Relaxed surfaces of Sr2Ca3Si2N6 (C2/m)

Miller indices refer to the conventional cell with roughly a = 6.4 Å, b = 10.0 Å, c = 6.3 Å, beta = 101.5°. A slab's termination, or an adsorbate's site, needn't be the most stable one. Unless it was free, the lattice is the bulk crystal's, which may come from another functional.

A (11-1) slab (9 Ca, 18 N, 6 Si and 6 Sr atoms), relaxed in r2SCAN with the first 13 atoms held:
39
Lattice="5.8999 0 0 2.6924 7.5304 0 0 0 27.0522" pbc="T T F"
Ca 7.414 5.815 12.122
Sr 5.976 2.082 12.171
N 2.829 3.164 12.328
N 5.328 4.639 12.81
N 3.921 0.492 12.954
Si 3.79 4.149 13.484
Ca 4.749 6.768 13.526
Si 3.015 1.856 13.568
N 2.884 5.513 14.098
N 1.477 1.366 14.242
N 3.976 2.841 14.724
Ca 5.291 0.19 14.93
Sr 6.729 3.922 14.881
Ca 3.994 2.514 7.825
Sr 5.154 6.735 7.763
N 5.135 0.279 8.048
N 1.949 1.575 8.481
N 3.24 5.066 8.5
Si 6.265 1.161 9.097
Si 8.147 6.394 9.086
Ca 1.471 3.733 9.216
N 5.398 2.571 9.682
N 6.611 5.858 9.758
N 3.186 7.362 10.33
Sr 3.378 0.852 10.504
Ca 4.601 4.741 10.467
Sr 3.426 5.153 16.549
Ca 2.203 1.264 16.586
N 6.311 6.173 16.723
N 0.194 0.147 17.294
N 1.407 3.434 17.371
Ca 5.334 2.272 17.836
Si 6.44 4.844 17.955
Si 7.25 7.141 17.966
N 3.565 0.939 18.553
N 4.855 4.429 18.571
N 7.57 5.726 19.004
Ca 2.811 3.491 19.227
Sr 4.343 6.8 19.289

A (10-1) slab (15 Ca, 30 N, 10 Si and 10 Sr atoms), relaxed in r2SCAN with the first 15 atoms held:
65
Lattice="7.9972 0 0 0 9.9543 0 0 0 27.9475" pbc="T T F"
N 7.905 0 12.636
N 6 4.977 12.843
Si 1.158 0 13.927
N 2.137 1.449 13.893
N 2.137 8.505 13.893
Ca 3.947 0 13.974
Si 6.735 0 14.021
Sr 7.945 3.05 13.974
Ca 3.947 3.16 13.974
Ca 3.947 6.795 13.974
Sr 7.945 6.904 13.974
N 5.756 1.449 14.054
N 5.756 8.505 14.054
N 1.894 4.977 15.104
N 7.986 0 15.311
N 3.902 0 7.91
Ca 7.918 0 8.368
Sr 3.979 2.666 8.855
Sr 3.979 7.288 8.855
Si 2.644 0 9.079
Si 5.168 0 9.069
N 6.16 1.433 9.068
N 1.652 1.459 9.113
N 1.652 8.495 9.113
N 6.16 8.521 9.068
Ca 7.805 2.997 9.242
Ca 7.805 6.958 9.242
N 6.041 4.977 10.14
N 3.904 0 10.506
Si 4.78 4.977 11.431
Ca 1.972 1.761 11.474
N 0.196 3.535 11.465
N 3.807 3.521 11.475
Si 7.213 4.977 11.483
N 0.196 6.42 11.465
N 3.807 6.433 11.475
Ca 1.972 8.193 11.474
Sr 5.942 1.861 11.557
Sr 5.942 8.093 11.557
Ca 2.006 4.977 11.789
Ca 5.887 4.977 16.158
Sr 1.951 1.861 16.39
Sr 1.951 8.093 16.39
Ca 5.921 1.761 16.474
N 4.086 3.521 16.473
N 7.698 3.535 16.483
Si 0.681 4.977 16.464
Si 3.113 4.977 16.516
N 4.086 6.433 16.473
N 7.698 6.42 16.483
Ca 5.921 8.193 16.474
N 3.989 0 17.442
N 1.852 4.977 17.807
Ca 0.088 2.997 18.705
Ca 0.088 6.958 18.705
N 6.242 1.459 18.834
N 6.242 8.495 18.834
Si 2.725 0 18.878
Si 5.25 0 18.869
N 1.733 1.433 18.88
N 1.733 8.521 18.88
Sr 3.915 2.666 19.093
Sr 3.915 7.288 19.093
Ca 7.973 0 19.58
N 3.991 0 20.037

A (001) slab (6 Ca, 12 N, 4 Si and 4 Sr atoms), relaxed in r2SCAN with the first 10 atoms held:
26
Lattice="5.8999 0 0 -2.4975 5.3453 0 0 0 27.8604" pbc="T T F"
N 3.211 2.347 12.174
N 0.767 3.903 12.174
Si 2.305 3.621 12.958
N 3.266 5.13 13.123
Sr 2.617 0.522 13.93
Sr -0.634 2.592 13.93
N 2.119 3.329 14.737
Si 3.08 4.839 14.902
N 4.671 0.768 15.686
N -1.282 4.557 15.686
Sr 3.66 2.19 7.98
Si 0.474 0.452 9.098
N 3.095 4.304 9.2
N 2.145 0.621 9.276
N -0.442 1.84 9.448
Ca 1.597 2.732 10.33
Ca 4.058 0.532 10.94
Ca -1.233 3.879 11.003
Ca 3.824 2.583 16.92
Ca 0.718 4.581 16.857
Ca 0.386 0.383 17.531
N 2.425 1.274 18.413
N -0.163 2.494 18.584
N 2.29 4.155 18.66
Si 1.508 2.662 18.762
Sr 4.222 0.924 19.88

A (11-2) slab (12 Ca, 24 N, 8 Si and 8 Sr atoms), relaxed in r2SCAN with the first 20 atoms held:
52
Lattice="5.8999 0 0 0.1949 11.4235 0 0 0 26.1714" pbc="T T F"
Sr 0.829 5.853 11.064
N 3.976 4.795 11.338
N 1.477 3.248 11.464
Ca 2.056 1.009 11.628
N 2.831 10.193 11.792
N 0.332 8.646 11.918
Sr 3.478 7.588 12.192
N 0.191 0.073 12.641
Ca 5.291 2.431 12.553
Si 1.293 10.002 12.603
N 1.424 6.424 13.53
Ca 2.224 4.067 13.618
Si 0.517 7.92 13.568
Sr 4.232 10.333 13.979
N 1.478 9.275 14.253
N 4.879 7.729 14.379
Ca 5.459 5.489 14.543
N 0.138 3.249 14.708
N 3.539 1.703 14.834
Sr 0.786 0.645 15.108
N 0.78 8.799 7.807
Ca 1.436 6.382 8.005
Ca 4.568 7.897 8.129
Sr 3.009 0.986 8.219
Si 5.979 10.304 8.166
N 4.31 10.249 8.523
N 0.769 0.17 8.842
N 5.338 5.693 8.842
N 2.676 4.264 9.06
Sr 0.068 3.112 9.273
Si 3.81 5.536 9.646
Ca 2.229 9.316 9.645
N 2.946 7.046 9.654
N 3.892 1.956 10.493
Si 2.989 3.459 10.618
Ca 4.971 10.957 10.769
Ca 2.739 6.964 15.402
Si 4.526 3.039 15.553
N 3.623 4.542 15.678
Si 3.705 0.962 16.526
Ca 5.481 8.606 16.526
N 4.764 10.876 16.517
Sr 1.547 3.385 16.898
N 4.839 2.233 17.111
N 2.177 0.805 17.329
N 0.846 6.328 17.329
N 3.4 7.672 17.649
Sr 4.506 5.512 17.952
Si 1.731 7.618 18.005
Ca 3.142 10.024 18.042
Ca 0.179 0.116 18.166
N 1.03 9.123 18.364
